Relaxed structures: P-6m2 WC(10-10) on P42/mnm TiO2(100)

5 cells of WC(10-10) on 3 of TiO2(100), with [1-210] along [001]; the film is strained by +1.8% and −2.8% in the plane and +0.4% along its normal. The learned potential PET-MAD placed the film on the substrate, for up to three pairs of terminations. DFT then relaxed up to 6 Å on each side of the interface, with the rest of the substrate held and the rest of the film rigid, and the same atoms of each slab alone.

The interface (25 C, 48 O, 24 Ti and 25 W atoms), relaxed in r2SCAN+rVV10:
122
Lattice="2.9574 0 0 0 13.7624 0 0 0 43.2" pbc="T T F"
O 2.956 1.715 6.555
O 2.956 6.302 6.555
O 2.956 10.89 6.555
Ti 1.475 2.211 7.53
Ti 1.475 6.798 7.53
Ti 1.475 11.386 7.53
O 0.003 3.413 8.312
O 0.003 8 8.312
O 0.003 12.588 8.312
O 1.48 1.005 8.898
O 1.48 5.592 8.898
O 1.48 10.18 8.898
Ti 2.948 4.555 9.772
Ti 2.948 9.142 9.772
Ti 2.948 13.73 9.772
O 1.478 3.74 10.667
O 1.478 8.327 10.667
O 1.478 12.915 10.667
O 0.001 1.45 11.181
O 0.001 6.037 11.181
O 0.001 10.625 11.181
Ti 1.479 2.294 12.085
Ti 1.479 6.881 12.085
Ti 1.479 11.469 12.085
O 0 3.192 12.983
O 0 7.779 12.983
O 0 12.367 12.983
O 1.479 0.898 13.481
O 1.479 5.485 13.481
O 1.479 10.073 13.481
Ti 0 0 14.379
Ti 0 4.588 14.379
Ti 0 9.175 14.379
O 1.479 3.689 15.277
O 1.479 8.277 15.277
O 1.479 12.864 15.277
O 0 1.396 15.775
O 0 5.983 15.775
O 0 10.571 15.775
Ti 1.479 2.294 16.673
Ti 1.479 6.881 16.673
Ti 1.479 11.469 16.673
O 0 3.192 17.571
O 0 7.779 17.571
O 0 12.367 17.571
O 1.479 0.898 18.069
O 1.479 5.485 18.069
O 1.479 10.073 18.069
Ti 0 0 18.967
Ti 0 4.588 18.967
Ti 0 9.175 18.967
O 1.478 8.271 19.792
O 1.479 3.69 19.868
O 1.479 12.881 19.867
O 2.957 5.973 20.331
O 0 1.428 20.442
O 0.001 10.529 20.45
Ti 1.481 6.916 21.182
Ti 1.479 2.314 21.276
Ti 1.474 11.409 21.379
O 2.956 7.863 21.987
O 0.001 12.431 22.142
O 2.957 3.333 22.17
O 1.477 5.673 22.66
O 1.478 1.109 22.801
O 1.476 10.15 22.876
Ti 2.956 4.69 23.449
Ti 2.956 0.022 23.562
Ti 0.019 8.958 23.591
O 1.482 7.905 24.167
O 1.478 12.853 24.309
O 1.478 3.976 24.442
C 2.956 0.74 25.724
C 2.956 6.138 25.728
C 2.954 9.036 25.812
C 2.956 11.646 26.078
C 2.956 3.391 26.345
W 1.476 7.558 26.369
W 1.477 13.047 26.449
W 1.477 4.824 26.522
W 1.477 2.004 26.594
W 1.477 10.306 26.598
C 1.477 0.658 28.213
C 1.477 6.198 28.178
C 1.477 8.905 28.203
C 1.477 3.429 28.306
C 1.477 11.695 28.269
W 2.956 7.555 29.03
W 2.956 2.043 29.082
W 2.956 4.821 29.062
W 2.956 10.299 29.076
W 2.956 13.059 29.063
C 2.957 0.672 30.744
C 2.957 3.425 30.744
C 2.957 6.177 30.744
C 2.957 8.93 30.744
C 2.957 11.682 30.744
W 1.475 2.05 31.582
W 1.475 4.803 31.582
W 1.475 7.556 31.582
W 1.475 10.308 31.582
W 1.475 13.06 31.582
C 1.474 0.673 33.269
C 1.474 3.426 33.269
C 1.474 6.178 33.269
C 1.474 8.931 33.269
C 1.474 11.683 33.269
W 2.952 2.052 34.12
W 2.952 4.804 34.12
W 2.952 7.557 34.12
W 2.952 10.309 34.12
W 2.952 13.062 34.12
C 2.945 0.673 35.831
C 2.945 3.425 35.831
C 2.945 6.178 35.831
C 2.945 8.93 35.831
C 2.945 11.683 35.831
W 1.467 2.05 36.562
W 1.467 4.803 36.562
W 1.467 7.555 36.562
W 1.467 10.308 36.562
W 1.467 13.06 36.562

The strained slab of P-6m2 WC(10-10) alone (25 C and 25 W atoms), relaxed in r2SCAN+rVV10:
50
Lattice="2.9574 0 0 0 13.7624 0 0 0 24" pbc="T T F"
C 0.001 0.754 6.653
C 0.001 3.506 6.653
C 0.001 6.259 6.653
C 0.001 9.011 6.653
C 0.001 11.764 6.653
W 1.48 2.13 7.269
W 1.48 4.883 7.269
W 1.48 7.635 7.269
W 1.48 10.388 7.269
W 1.48 13.14 7.269
C 1.48 0.754 8.987
C 1.48 3.506 8.987
C 1.48 6.259 8.987
C 1.48 9.011 8.987
C 1.48 11.764 8.987
W 0.001 2.13 9.815
W 0.001 4.883 9.815
W 0.001 7.635 9.815
W 0.001 10.388 9.815
W 0.001 13.14 9.815
C 0.002 0.753 11.496
C 0.002 3.506 11.496
C 0.002 6.258 11.496
C 0.002 9.011 11.496
C 0.002 11.763 11.496
W 1.478 2.131 12.334
W 1.478 4.884 12.334
W 1.478 7.636 12.334
W 1.478 10.389 12.334
W 1.478 13.141 12.334
C 1.476 0.754 14.021
C 1.476 3.507 14.021
C 1.476 6.259 14.021
C 1.476 9.012 14.021
C 1.476 11.764 14.021
W 2.955 2.133 14.872
W 2.955 4.885 14.872
W 2.955 7.638 14.872
W 2.955 10.39 14.872
W 2.955 13.143 14.872
C 2.948 0.754 16.584
C 2.948 3.506 16.584
C 2.948 6.259 16.584
C 2.948 9.011 16.584
C 2.948 11.764 16.584
W 1.469 2.131 17.315
W 1.469 4.884 17.315
W 1.469 7.636 17.315
W 1.469 10.389 17.315
W 1.469 13.141 17.315
